Relaxed structures: ZrCr6Ge6

Films of ZrCr6Ge6 with (10-11) faces were cut to different thicknesses. Each has the bulk's composition, and bare surfaces. Indices refer to the conventional cell of the ordered crystal (P6/mmm). The in-plane lattice was held at the bulk's, and all atoms relaxed.

The (10-11) surface of ZrCr6Ge6 (P6/mmm), 3.8 Å film, relaxed in r2SCAN:
13
Lattice="5.0156 0 0 -2.5078 9.3105 0 0 0 15.6233" pbc="T T F"
Ge 2.508 3.785 5.465
Cr 0 3.397 6.181
Ge 0 1.021 6.807
Cr 1.271 4.58 7.407
Cr 3.745 4.58 7.407
Zr 2.508 2.022 7.812
Ge 0 6.643 7.79
Ge 2.508 6.712 7.833
Cr -1.237 8.775 8.216
Cr 1.237 8.775 8.216
Ge 0 3.024 8.816
Cr 0 0.648 9.442
Ge 2.508 0.26 10.158

The (10-11) surface of ZrCr6Ge6 (P6/mmm), 3.8 Å film, relaxed in PBEsol:
13
Lattice="4.9883 0 0 -2.4942 9.2684 0 0 0 15.6233" pbc="T T F"
Ge 2.494 3.757 5.479
Cr 0 3.388 6.202
Ge 0 1.021 6.8
Cr 1.271 4.558 7.426
Cr 3.718 4.558 7.426
Zr 2.494 2.013 7.812
Ge 0 6.6 7.844
Ge 2.494 6.695 7.78
Cr -1.223 8.737 8.197
Cr 1.223 8.737 8.197
Ge 0 3.006 8.823
Cr 0 0.639 9.421
Ge 2.494 0.27 10.144

The (10-11) surface of ZrCr6Ge6 (P6/mmm), 7.6 Å film, spin-polarized, relaxed in r2SCAN (doubtful):
26
Lattice="5.0156 0 0 -2.5078 9.3105 0 0 0 19.4453" pbc="T T F"
Ge 0 1.336 6.386
Ge 2.508 4.355 6.537
Cr 0 3.809 6.552
Cr -1.222 8.582 6.882
Cr 1.222 8.582 6.882
Ge 0 6.291 7
Zr 2.508 1.928 7.82
Ge 2.508 6.896 8.251
Cr -1.254 4.803 8.714
Cr 1.254 4.803 8.714
Cr 0 0.156 8.778
Ge 0 2.685 9.033
Ge 0 8.873 9.24
Ge 0 6.505 10.205
Ge 2.508 3.382 10.413
Cr 1.254 1.264 10.732
Cr 3.761 1.264 10.732
Cr 2.508 5.912 10.667
Ge 2.508 8.482 11.194
Zr 0 4.14 11.625
Ge 0 9.087 12.445
Cr -1.222 6.796 12.563
Cr 1.222 6.796 12.563
Ge 0 1.712 12.908
Cr 2.508 2.259 12.893
Ge 2.508 4.731 13.06

The (10-11) surface of ZrCr6Ge6 (P6/mmm), 7.6 Å film, spin-polarized, relaxed in PBEsol (doubtful):
26
Lattice="4.9883 0 0 -2.4942 9.2684 0 0 0 19.4453" pbc="T T F"
Ge 0 1.39 6.456
Ge 2.494 4.304 6.488
Cr 0 3.893 6.881
Ge 0 6.341 6.943
Cr -1.138 8.666 7.046
Cr 1.138 8.666 7.046
Zr 2.494 1.923 7.888
Ge 2.494 6.896 8.245
Cr -1.232 4.785 8.677
Cr 1.232 4.785 8.677
Cr 0 0.146 8.758
Ge 0 2.626 9.079
Ge 0 8.822 9.307
Ge 0 6.486 10.139
Ge 2.494 3.414 10.367
Cr 2.494 5.894 10.688
Cr 1.262 1.255 10.769
Cr 3.726 1.255 10.769
Ge 2.494 8.412 11.2
Zr 0 4.117 11.558
Cr -1.138 6.642 12.399
Cr 1.138 6.642 12.399
Ge 0 8.968 12.502
Cr 2.494 2.147 12.565
Ge 0 1.736 12.958
Ge 2.494 4.65 12.989

The (10-11) surface of ZrCr6Ge6 (P6/mmm), 11.5 Å film, relaxed in r2SCAN:
39
Lattice="5.0156 0 0 -2.5078 9.3105 0 0 0 23.2674" pbc="T T F"
Ge 0 1.382 6.384
Ge 2.508 4.363 6.505
Cr 0 3.938 6.881
Ge 0 6.379 6.94
Cr -1.151 8.71 7.018
Cr 1.151 8.71 7.018
Zr 2.508 1.915 7.815
Ge 2.508 6.909 8.127
Cr 0 0.159 8.685
Cr -1.24 4.833 8.717
Cr 1.24 4.833 8.717
Ge 0 2.645 9.039
Ge 0 8.819 9.253
Ge 0 6.52 10.275
Ge 2.508 3.374 10.35
Cr 2.508 5.871 10.629
Cr 1.258 1.249 10.71
Cr 3.758 1.249 10.71
Ge 2.508 8.37 10.971
Zr 0 4.045 11.634
Ge 0 9.03 12.296
Cr 2.508 2.219 12.638
Cr -1.258 6.841 12.558
Cr 1.258 6.841 12.558
Ge 2.508 4.716 12.917
Ge 0 1.569 12.992
Ge 2.508 8.581 14.014
Ge 0 5.445 14.228
Cr 1.24 3.257 14.55
Cr 3.776 3.257 14.55
Cr 0 7.931 14.582
Ge 2.508 1.181 15.14
Zr 2.508 6.174 15.452
Cr -1.356 8.69 16.249
Cr 1.356 8.69 16.249
Ge 0 1.711 16.327
Cr 0 4.152 16.386
Ge 2.508 3.727 16.762
Ge 0 6.708 16.883

The (10-11) surface of ZrCr6Ge6 (P6/mmm), 11.5 Å film, relaxed in PBEsol:
39
Lattice="4.9883 0 0 -2.4942 9.2684 0 0 0 23.2674" pbc="T T F"
Ge 0 1.399 6.411
Ge 2.494 4.35 6.546
Cr 0 3.909 6.905
Ge 0 6.35 6.977
Cr -1.139 8.679 7.039
Cr 1.139 8.679 7.039
Zr 2.494 1.915 7.848
Ge 2.494 6.886 8.179
Cr 0 0.151 8.685
Cr -1.232 4.81 8.741
Cr 1.232 4.81 8.741
Ge 0 2.63 9.055
Ge 0 8.784 9.272
Ge 0 6.484 10.288
Ge 2.494 3.353 10.364
Cr 2.494 5.838 10.627
Cr 1.246 1.24 10.714
Cr 3.742 1.24 10.714
Ge 2.494 8.325 10.963
Zr 0 4.027 11.634
Ge 0 8.997 12.304
Cr 2.494 2.215 12.64
Cr -1.246 6.813 12.554
Cr 1.246 6.813 12.554
Ge 2.494 4.7 12.904
Ge 0 1.57 12.98
Ge 2.494 8.538 13.996
Ge 0 5.423 14.212
Cr 1.232 3.243 14.527
Cr 3.756 3.243 14.527
Cr 0 7.902 14.582
Ge 2.494 1.168 15.088
Zr 2.494 6.138 15.419
Cr -1.356 8.643 16.229
Cr 1.356 8.643 16.229
Ge 0 1.703 16.29
Cr 0 4.144 16.363
Ge 2.494 3.703 16.722
Ge 0 6.654 16.857
